Relaxed surfaces of HfTi2Zn3N6 (P3m1)

Miller indices refer to the conventional cell with roughly a = 3.1 Å, c = 15.6 Å. A slab's termination, or an adsorbate's site, needn't be the most stable one. Unless it was free, the lattice is the bulk crystal's, which may come from another functional.

A (01-13) slab (5 Hf, 30 N, 10 Ti and 15 Zn atoms), relaxed in PBEsol with the first 18 atoms held:
60
Lattice="3.1178 0 0 -1.5589 17.5629 0 0 0 25.5454" pbc="T T F"
Zn 1.559 4.216 10.782
Zn 0 9.996 10.82
Zn 1.559 15.777 10.858
N 0 7.165 12.292
N 1.559 12.948 12.328
N 1.559 1.164 12.368
Hf 0 2.495 12.691
Ti 1.559 8.373 12.678
Ti 0 14.157 12.714
N 1.559 4.124 12.858
N 0 9.909 12.894
N 1.559 15.693 12.93
Zn 0 5.461 13.177
Zn 1.559 11.242 13.216
Zn 0 17.022 13.254
N 1.559 8.41 14.687
N 0 14.194 14.724
N 0 2.409 14.764
N 0 16.239 7.367
N 0 4.767 7.729
N 1.559 10.576 7.762
Hf 1.559 17.437 7.803
Zn 0 2.879 7.92
Zn 0 14.47 7.916
N 1.559 1.568 7.993
Ti 1.559 5.809 8.099
Zn 1.559 8.727 8.073
Ti 0 11.611 8.144
N 0 7.462 8.254
N 1.559 13.25 8.281
N 1.559 17.465 9.895
N 1.559 5.965 10.036
N 0 11.759 10.074
Hf 1.559 1.304 10.153
Ti 0 7.247 10.201
Ti 1.559 13.057 10.235
N 0 2.866 10.556
N 1.559 8.722 10.672
N 0 14.507 10.717
Ti 0 9.578 14.88
Ti 1.559 15.355 14.914
Hf 1.559 3.723 15.086
N 1.559 11.159 15.272
N 0 16.942 15.313
N 0 5.37 15.408
Zn 0 12.504 15.542
Zn 0 0.719 15.594
Zn 1.559 6.735 15.562
N 0 9.707 17.167
Ti 1.559 10.927 17.163
N 1.559 15.469 17.2
Ti 0 16.684 17.202
N 1.559 3.751 17.357
Hf 0 5.154 17.468
N 0 12.387 17.611
N 0 0.612 17.659
Zn 1.559 13.636 17.701
Zn 1.559 1.861 17.767
N 1.559 6.679 17.774
Zn 0 7.938 17.761

A (11-20) slab (7 Hf, 42 N, 14 Ti and 21 Zn atoms), relaxed in PBEsol with the first 36 atoms held:
84
Lattice="5.4002 0 0 0 15.5833 0 0 0 24.3535" pbc="T T F"
Hf 0 0.004 10.618
N 1.8 1.373 10.618
Zn 3.6 2.412 10.618
N 3.6 4.332 10.618
Ti 0 5.226 10.618
N 1.8 6.49 10.618
Zn 3.6 7.523 10.618
N 3.6 9.447 10.618
Ti 0 10.341 10.618
N 1.8 11.605 10.618
Zn 3.6 12.635 10.618
N 3.6 14.556 10.618
Hf 2.7 0.004 12.177
N 4.5 1.373 12.177
Zn 0.9 2.412 12.177
N 0.9 4.332 12.177
Ti 2.7 5.226 12.177
N 4.5 6.49 12.177
Zn 0.9 7.523 12.177
N 0.9 9.447 12.177
Ti 2.7 10.341 12.177
N 4.5 11.605 12.177
Zn 0.9 12.635 12.177
N 0.9 14.556 12.177
Hf 0 0.004 13.736
N 1.8 1.373 13.736
Zn 3.6 2.412 13.736
N 3.6 4.332 13.736
Ti 0 5.226 13.736
N 1.8 6.49 13.736
Zn 3.6 7.523 13.736
N 3.6 9.447 13.736
Ti 0 10.341 13.736
N 1.8 11.605 13.736
Zn 3.6 12.635 13.736
N 3.6 14.556 13.736
Zn 2.867 12.976 7.263
N 3.738 14.591 7.288
N 1.703 1.401 7.45
Zn 2.974 2.745 7.375
Zn 2.937 7.849 7.409
Hf 0.008 0.17 7.504
N 3.821 4.372 7.523
N 3.808 9.47 7.535
N 1.675 6.489 7.577
N 1.657 11.6 7.554
Ti 0.046 5.395 7.803
Ti 0.03 10.513 7.803
Ti 2.793 5.23 8.925
Ti 2.79 10.359 8.932
N 0.877 14.62 8.915
Hf 2.755 15.57 8.859
N 4.494 1.305 8.958
Zn 0.831 2.407 9.053
N 0.936 4.328 9.072
N 4.505 6.46 9.076
Zn 0.849 7.56 9.145
N 0.937 9.462 9.072
N 4.509 11.576 9.08
Zn 0.855 12.697 9.122
Zn 0.849 7.56 15.208
Zn 0.855 12.697 15.231
Zn 0.831 2.407 15.3
N 0.936 4.328 15.281
N 4.505 6.46 15.278
N 0.937 9.462 15.282
N 4.509 11.576 15.273
N 4.494 1.305 15.395
Ti 2.793 5.23 15.429
Ti 2.79 10.359 15.421
N 0.877 14.62 15.439
Hf 2.755 15.57 15.494
Ti 0.046 5.395 16.55
Ti 0.03 10.513 16.551
Hf 0.008 0.17 16.849
N 3.821 4.372 16.831
N 1.675 6.489 16.777
N 3.808 9.47 16.818
N 1.657 11.6 16.799
N 1.703 1.401 16.904
Zn 2.937 7.849 16.945
Zn 2.974 2.745 16.978
Zn 2.867 12.976 17.091
N 3.738 14.591 17.066

A (01-16) slab (6 Hf, 36 N, 12 Ti and 18 Zn atoms), relaxed in PBEsol with the first 24 atoms held:
72
Lattice="3.1178 0 0 0 22.4789 0 0 0 24.9661" pbc="T T F"
Zn 0 6.861 11.244
Zn 0 14.297 11.303
N 1.559 5.493 11.368
N 1.559 12.932 11.424
Zn 0 21.732 11.363
N 1.559 20.37 11.482
Hf 0 3.895 11.731
N 1.559 10.139 11.731
Ti 0 11.407 11.711
N 1.559 17.576 11.789
Ti 0 18.845 11.768
N 1.559 2.531 11.851
Zn 1.559 8.807 13.115
Zn 1.559 1.199 13.235
N 0 7.439 13.24
Zn 1.559 16.243 13.175
N 0 14.878 13.296
N 0 22.316 13.353
Hf 1.559 5.841 13.603
N 0 12.085 13.603
Ti 1.559 13.353 13.583
Ti 1.559 20.791 13.64
N 0 4.477 13.722
N 0 19.522 13.661
N 1.559 1.447 7.53
Zn 0 2.621 7.533
N 1.559 9.109 7.725
Zn 0 10.268 7.677
Zn 0 17.774 7.733
N 1.559 16.605 7.787
N 1.559 20.98 7.92
Hf 0 22.25 7.913
N 1.559 6.416 8.139
Ti 0 7.53 8.143
N 1.559 13.905 8.138
Ti 0 15.018 8.167
Zn 1.559 4.87 9.254
N 0 3.465 9.434
Zn 1.559 12.435 9.351
Zn 1.559 19.819 9.425
N 0 11.051 9.561
N 0 18.467 9.663
N 0 0.468 9.874
Hf 1.559 1.853 9.851
Ti 1.559 9.511 9.877
Ti 1.559 16.941 9.939
N 0 8.257 9.951
N 0 15.682 9.996
Zn 0 10.783 15.002
Zn 0 18.2 15.012
Zn 0 3.13 15.059
N 1.559 16.814 15.126
N 1.559 1.748 15.184
N 1.559 9.425 15.215
N 1.559 14.007 15.476
Ti 0 15.214 15.472
Ti 0 0.13 15.568
N 1.559 21.387 15.574
N 1.559 6.407 15.661
Hf 0 7.779 15.666
Zn 1.559 4.863 16.805
Zn 1.559 12.65 16.786
Zn 1.559 19.89 16.782
Ti 1.559 17.131 17.022
N 0 18.688 17.025
Ti 1.559 2.096 17.072
N 0 3.651 17.057
N 0 11.49 17.09
N 0 15.968 17.233
N 0 0.929 17.296
Hf 1.559 9.899 17.292
N 0 8.603 17.519

A (01-12) slab (4 Hf, 24 N, 8 Ti and 12 Zn atoms), relaxed in PBEsol with the first 19 atoms held:
48
Lattice="3.1178 0 0 0 16.4925 0 0 0 25.3236" pbc="T T F"
Zn 1.559 3.752 10.68
N 0 11.284 10.928
N 1.559 8.195 11.046
Ti 1.559 12.424 11.485
Zn 0 9.466 11.558
N 1.559 0.503 11.806
N 0 13.912 11.922
Hf 0 1.772 12.319
Zn 1.559 15.18 12.435
N 0 6.451 12.603
N 1.559 3.36 12.721
Zn 0 4.636 13.231
Ti 1.559 7.591 13.16
N 1.559 12.168 13.479
N 0 9.079 13.597
Ti 0 13.308 14.037
Zn 1.559 10.35 14.109
N 0 1.387 14.358
N 1.559 14.796 14.473
N 0 4.975 7.49
Ti 1.559 5.944 8.172
N 1.559 10.572 8.449
Zn 0 3.465 8.456
N 0 7.411 8.602
Zn 1.559 8.721 8.627
Ti 0 11.527 9.023
N 0 16.099 9.128
N 1.559 13.027 9.532
Zn 0 14.269 9.562
Hf 1.559 0.672 9.721
N 0 2.424 10.005
N 1.559 5.574 10.056
Ti 0 6.89 10.538
Zn 0 16.115 14.949
Hf 1.559 2.66 15.059
N 1.559 7.405 15.19
N 0 4.229 15.344
Ti 0 8.6 15.47
Zn 1.559 5.645 15.945
N 1.559 9.964 16.126
N 0 13.081 16.112
Zn 0 11.197 16.382
Ti 1.559 14.354 16.352
N 0 15.652 16.979
N 1.559 2.311 17.09
Zn 1.559 0.448 17.27
Hf 0 3.902 17.51
N 1.559 5.122 17.827
